Relaxed crystal structures

KHSe (R3m), relaxed in r2SCAN+rVV10:
{"group": "R3m", "cell": {"a": 5.097, "c": 9.951}, "sites": [["K", "3a", 0, 0, 0.512], ["Se", "3a", 0, 0, 0.0102], ["H", "3a", 0, 0, 0.1581]]}

KZnP (P-6m2), relaxed in r2SCAN+rVV10:
{"group": "P-6m2", "cell": {"a": 4.04, "c": 5.06}, "sites": [["K", "1a", 0, 0, 0], ["Zn", "1d", "1/3", "2/3", 0.5], ["P", "1f", "2/3", "1/3", 0.5]]}

KLiTe (P-6m2), relaxed in r2SCAN+rVV10:
{"group": "P-6m2", "cell": {"a": 4.684, "c": 4.941}, "sites": [["K", "1a", 0, 0, 0], ["Li", "1d", "1/3", "2/3", 0.5], ["Te", "1f", "2/3", "1/3", 0.5]]}

KHTe (R3m), relaxed in r2SCAN+rVV10:
{"group": "R3m", "cell": {"a": 5.421, "c": 10.602}, "sites": [["K", "3a", 0, 0, 0.502], ["Te", "3a", 0, 0, 0.0013], ["H", "3a", 0, 0, 0.1588]]}

KHTe (Amm2), relaxed in r2SCAN+rVV10:
{"group": "Amm2", "cell": {"a": 4.777, "b": 5.066, "c": 7.431}, "sites": [["K", "2a", 0, 0, 0.54], ["Te", "2b", 0.5, 0, -0.089], ["H", "2b", 0.5, 0, 0.1358]]}

KHSe (P4mm), relaxed in r2SCAN+rVV10:
{"group": "P4mm", "cell": {"a": 4.245, "c": 3.833}, "sites": [["K", "1b", 0.5, 0.5, 0.52], ["Se", "1a", 0, 0, -0.0002], ["H", "1a", 0, 0, 0.3837]]}

KHS (R3m), relaxed in r2SCAN+rVV10:
{"group": "R3m", "cell": {"a": 4.92, "c": 9.609}, "sites": [["K", "3a", 0, 0, 0.503], ["S", "3a", 0, 0, 0.0005], ["H", "3a", 0, 0, 0.1406]]}

KLiTe (F-43m), relaxed in r2SCAN+rVV10:
{"group": "F-43m", "cell": {"a": 7.023}, "sites": [["Te", "4a", 0, 0, 0], ["K", "4b", 0.5, 0.5, 0.5], ["Li", "4c", 0.25, 0.25, 0.25]]}
